Relaxed surfaces of ScRu2Sn (Fm-3m)

Miller indices refer to the conventional cell with roughly a = 6.4 Å. A slab's termination, or an adsorbate's site, needn't be the most stable one. Unless it was free, the lattice is the bulk crystal's, which may come from another functional.

A (311) slab (28 Ru, 14 Sc and 14 Sn atoms), relaxed in r2SCAN+rVV10:
56
Lattice="4.4976 0 0 0 14.9168 0 0 0 28.3244" pbc="T T F"
Sn 0 1.285 7.526
Ru 2.249 8.584 7.943
Ru 0 13.661 8.144
Sc 0 10.933 8.349
Sc 2.249 3.315 8.49
Ru 0 8.278 8.826
Ru 2.249 0.651 8.857
Sn 0 5.464 9.382
Sn 2.249 12.854 9.364
Ru 0 2.748 9.779
Ru 2.249 10.1 9.777
Sc 2.249 7.372 10.375
Sc 0 14.902 10.388
Ru 2.249 4.71 10.74
Ru 0 12.14 10.775
Sn 2.249 2.004 11.292
Sn 0 9.499 11.362
Ru 0 6.782 11.725
Ru 2.249 14.215 11.771
Sc 0 4.055 12.25
Sc 2.249 11.543 12.286
Ru 0 1.344 12.72
Ru 2.249 8.804 12.698
Sn 2.249 6.093 13.207
Sn 0 13.549 13.214
Ru 2.249 3.387 13.672
Ru 0 10.845 13.704
Sc 2.249 0.678 14.162
Sc 0 8.136 14.162
Ru 0 5.428 14.621
Ru 2.249 12.886 14.652
Sn 0 2.723 15.11
Sn 2.249 10.18 15.117
Ru 0 0.012 15.605
Ru 2.249 7.468 15.627
Sc 2.249 4.73 16.038
Sc 0 12.218 16.074
Ru 2.249 2.058 16.553
Ru 0 9.491 16.599
Sn 0 6.774 16.962
Sn 2.249 14.269 17.032
Ru 0 4.132 17.549
Ru 2.249 11.563 17.584
Sc 0 1.371 17.937
Sc 2.249 8.901 17.949
Ru 2.249 6.173 18.547
Ru 0 13.525 18.545
Sn 0 10.809 18.942
Sn 2.249 3.419 18.96
Ru 2.249 0.705 19.468
Ru 0 7.995 19.499
Sc 2.249 12.958 19.835
Sc 0 5.34 19.975
Ru 0 2.612 20.18
Ru 2.249 7.688 20.381
Sn 0 0.071 20.798

A (110) slab (14 Ru, 7 Sc and 7 Sn atoms), relaxed in r2SCAN+rVV10:
28
Lattice="4.4976 0 0 0 6.3605 0 0 0 28.3927" pbc="T T F"
Sn 0 3.18 7.376
Sc 0 0 7.466
Ru 2.249 1.682 7.583
Ru 2.249 4.678 7.583
Sn 2.249 0 9.713
Ru 0 1.581 9.676
Sc 2.249 3.18 9.739
Ru 0 4.779 9.676
Sc 0 0 11.946
Ru 2.249 1.59 11.945
Ru 2.249 4.771 11.945
Sn 0 3.18 11.955
Sn 2.249 0 14.196
Ru 0 1.584 14.196
Sc 2.249 3.18 14.196
Ru 0 4.776 14.196
Sc 0 0 16.447
Ru 2.249 1.59 16.448
Sn 0 3.18 16.437
Ru 2.249 4.771 16.448
Sn 2.249 0 18.68
Ru 0 1.581 18.717
Sc 2.249 3.18 18.654
Ru 0 4.779 18.717
Ru 2.249 1.682 20.81
Ru 2.249 4.678 20.81
Sc 0 0 20.927
Sn 0 3.18 21.017

A (311) slab (14 Ru, 7 Sc and 7 Sn atoms), relaxed in r2SCAN+rVV10 with the first 10 atoms held:
28
Lattice="4.4976 0 0 -2.2488 7.4584 0 0 0 27.845" pbc="T T F"
Ru 0 6.78 11.765
Sc 0 4.068 12.244
Ru 0 1.356 12.724
Sn 2.249 6.102 13.203
Ru 2.249 3.39 13.683
Sc 2.249 0.678 14.162
Ru 0 5.424 14.642
Sn 0 2.712 15.121
Ru 0 0 15.601
Sc 2.249 4.746 16.08
Sn 0 1.316 7.547
Ru 2.249 6.241 8.13
Sc 2.249 3.407 8.461
Ru 2.249 0.637 8.864
Sn 0 5.415 9.355
Ru 0 2.724 9.799
Sc 2.249 7.451 10.384
Ru 2.249 4.712 10.775
Sn 2.249 2.025 11.286
Ru 2.249 2.046 16.621
Sn 0 6.783 16.957
Ru 0 4.115 17.595
Sc 0 1.431 17.956
Ru 2.249 6.14 18.545
Sn 2.249 3.384 19
Ru 2.249 0.474 19.472
Sc 0 5.403 19.909
Ru 0 0.319 20.388

A (531) slab (40 Ru, 20 Sc and 20 Sn atoms), relaxed in r2SCAN+rVV10:
80
Lattice="7.79 0 0 2.5967 15.3621 0 0 0 25.6513" pbc="T T F"
Sn 2.675 10.133 7.545
Ru 5.095 11.102 7.937
Sc 7.824 11.975 8.049
Ru 3.403 3.187 8.105
Sc 6.442 4.278 8.096
Ru 2.682 12.681 8.371
Ru 1.389 4.694 8.509
Sn 3.843 5.924 8.497
Sn 5.193 13.735 8.455
Ru 6.361 6.759 8.903
Ru 7.742 14.495 8.887
Sc 0.018 0.016 9.034
Sc 9.045 7.555 9.039
Ru 2.71 1.006 9.262
Ru 3.931 8.516 9.254
Sn 5.28 1.763 9.585
Sn 6.477 9.433 9.551
Ru 7.826 2.691 9.836
Ru 9.047 10.296 9.81
Sc 3.912 11.193 10.175
Sc 2.622 3.537 10.423
Ru 5.187 4.366 10.402
Ru 6.519 12.075 10.37
Sn 7.765 5.289 10.744
Sn 9.107 12.951 10.663
Ru 2.585 6.163 10.95
Ru 3.892 13.855 10.915
Sc 5.182 7.011 11.244
Sc 6.487 14.71 11.188
Ru 7.798 7.909 11.44
Ru 6.513 0.216 11.455
Sn 1.294 1.096 11.726
Sn 2.598 8.781 11.716
Ru 5.204 9.641 12.018
Ru 3.92 1.947 12.055
Sc 6.486 2.83 12.288
Sc 7.775 10.516 12.264
Ru 2.602 11.413 12.545
Ru 1.271 3.726 12.635
Sn 5.189 12.285 12.76
Sn 3.899 4.614 12.892
Ru 7.817 13.172 13.017
Ru 6.486 5.486 13.107
Sc 1.313 6.382 13.387
Sc 2.602 14.068 13.363
Ru 3.884 7.257 13.634
Ru 5.168 14.951 13.597
Sn 5.198 0.44 13.925
Sn 6.491 8.118 13.935
Ru 7.768 1.32 14.197
Ru 9.08 8.989 14.211
Sc 3.907 9.887 14.407
Sc 2.601 2.188 14.463
Ru 5.196 3.043 14.736
Ru 6.503 10.736 14.702
Sn 9.114 11.609 14.907
Sn 7.772 3.947 14.988
Ru 3.901 12.533 15.249
Sc 6.466 13.362 15.228
Ru 2.569 4.823 15.281
Sc 5.176 5.705 15.476
Ru 7.832 6.603 15.842
Ru 9.052 14.207 15.815
Sn 2.611 7.465 16.1
Sn 3.808 15.136 16.066
Ru 3.782 0.531 16.39
Ru 5.158 8.382 16.398
Sc 6.473 1.52 16.618
Sc 7.833 9.344 16.612
Ru 2.727 10.139 16.748
Ru 1.346 2.403 16.764
Ru 7.7 12.204 17.142
Sn 3.895 3.163 17.196
Sn 5.246 10.974 17.155
Ru 6.406 4.217 17.28
Ru 5.685 13.711 17.546
Sc 1.264 4.923 17.602
Sc 2.647 12.621 17.555
Ru 3.994 5.797 17.715
Sn 6.413 6.765 18.106

A (531) slab (20 Ru, 10 Sc and 10 Sn atoms), relaxed in r2SCAN+rVV10 with the first 16 atoms held:
40
Lattice="7.79 0 0 -1.2983 7.6811 0 0 0 25.3825" pbc="T T F"
Sn 1.298 6.803 10.675
Ru 1.298 1.536 10.944
Sc 0 3.95 11.213
Ru 6.492 6.364 11.482
Sn 6.492 1.097 11.751
Ru 5.193 3.511 12.019
Sc 3.895 5.925 12.288
Ru 3.895 0.658 12.557
Sn 2.597 3.072 12.826
Ru 1.298 5.486 13.094
Sc 1.298 0.219 13.363
Ru 0 2.634 13.632
Sn 6.492 5.048 13.901
Ru 5.193 7.462 14.17
Sc 5.193 2.195 14.438
Ru 3.895 4.609 14.707
Sn 5.153 0.946 7.547
Ru 3.846 3.196 7.953
Sc 2.496 5.709 8.066
Ru 2.665 0.509 8.375
Sn 1.26 2.828 8.476
Ru 0.026 5.18 8.901
Sc -1.242 7.669 9.074
Ru 6.499 2.476 9.262
Sn 5.195 4.838 9.591
Ru 3.904 7.217 9.837
Sc 3.883 1.991 10.199
Ru 2.595 4.412 10.409
Sn 2.608 7.048 14.936
Ru 2.583 1.764 15.293
Sc 1.302 4.183 15.313
Ru 0.018 6.586 15.817
Sn 0.012 1.256 16.079
Ru 6.609 3.654 16.375
Sc 5.132 6.126 16.594
Ru 5.168 0.94 16.764
Sn 3.987 3.312 17.157
Ru 2.41 5.532 17.177
Sc 2.701 0.45 17.547
Ru 1.196 3.293 17.574

A (210) slab (32 Ru, 16 Sc and 16 Sn atoms), relaxed in r2SCAN+rVV10:
64
Lattice="6.3605 0 0 0 14.2226 0 0 0 26.2781" pbc="T T F"
Sn 3.18 14.177 7.503
Sc 0 14.02 7.57
Ru 1.701 12.105 8.303
Ru 4.659 12.105 8.303
Ru 1.282 5.384 8.467
Ru 5.079 5.384 8.467
Sn 3.18 9.811 8.766
Sc 0 9.944 8.803
Sn 0 2.917 8.859
Sc 3.18 3.023 8.864
Ru 1.582 0.789 9.49
Ru 4.779 0.789 9.49
Ru 1.56 7.671 9.51
Ru 4.8 7.671 9.51
Sn 0 12.821 10.313
Sc 3.18 12.828 10.328
Sn 3.18 5.682 10.443
Sc 0 5.664 10.609
Ru 1.581 10.635 10.917
Ru 4.78 10.635 10.917
Ru 1.605 3.553 11.001
Ru 4.755 3.553 11.001
Sc 3.18 8.529 11.619
Sc 0 1.441 11.71
Sn 3.18 1.421 11.698
Sn 0 8.53 11.654
Ru 1.582 13.527 12.434
Ru 4.778 13.527 12.434
Ru 1.596 6.422 12.537
Ru 4.765 6.422 12.537
Sc 0 11.38 13.076
Sn 3.18 11.392 13.051
Sn 0 4.253 13.227
Sc 3.18 4.265 13.202
Ru 1.584 9.222 13.742
Ru 4.776 9.222 13.742
Ru 1.598 2.118 13.844
Ru 4.762 2.118 13.844
Sn 0 0.001 14.58
Sn 3.18 7.115 14.625
Sc 3.18 14.204 14.568
Sc 0 7.116 14.659
Ru 1.575 12.092 15.277
Ru 4.786 12.092 15.277
Ru 1.599 5.01 15.361
Ru 4.761 5.01 15.361
Sc 3.18 9.981 15.669
Sn 0 9.963 15.835
Sc 0 2.817 15.95
Sn 3.18 2.824 15.965
Ru 1.598 0.634 16.788
Ru 4.762 0.634 16.788
Ru 1.62 7.974 16.768
Ru 4.74 7.974 16.768
Sc 0 12.621 17.414
Sn 3.18 12.728 17.419
Sc 3.18 5.701 17.475
Sn 0 5.833 17.512
Ru 1.898 10.26 17.811
Ru 4.462 10.26 17.811
Ru 1.479 3.54 17.975
Ru 4.882 3.54 17.975
Sc 3.18 1.625 18.708
Sn 0 1.468 18.775
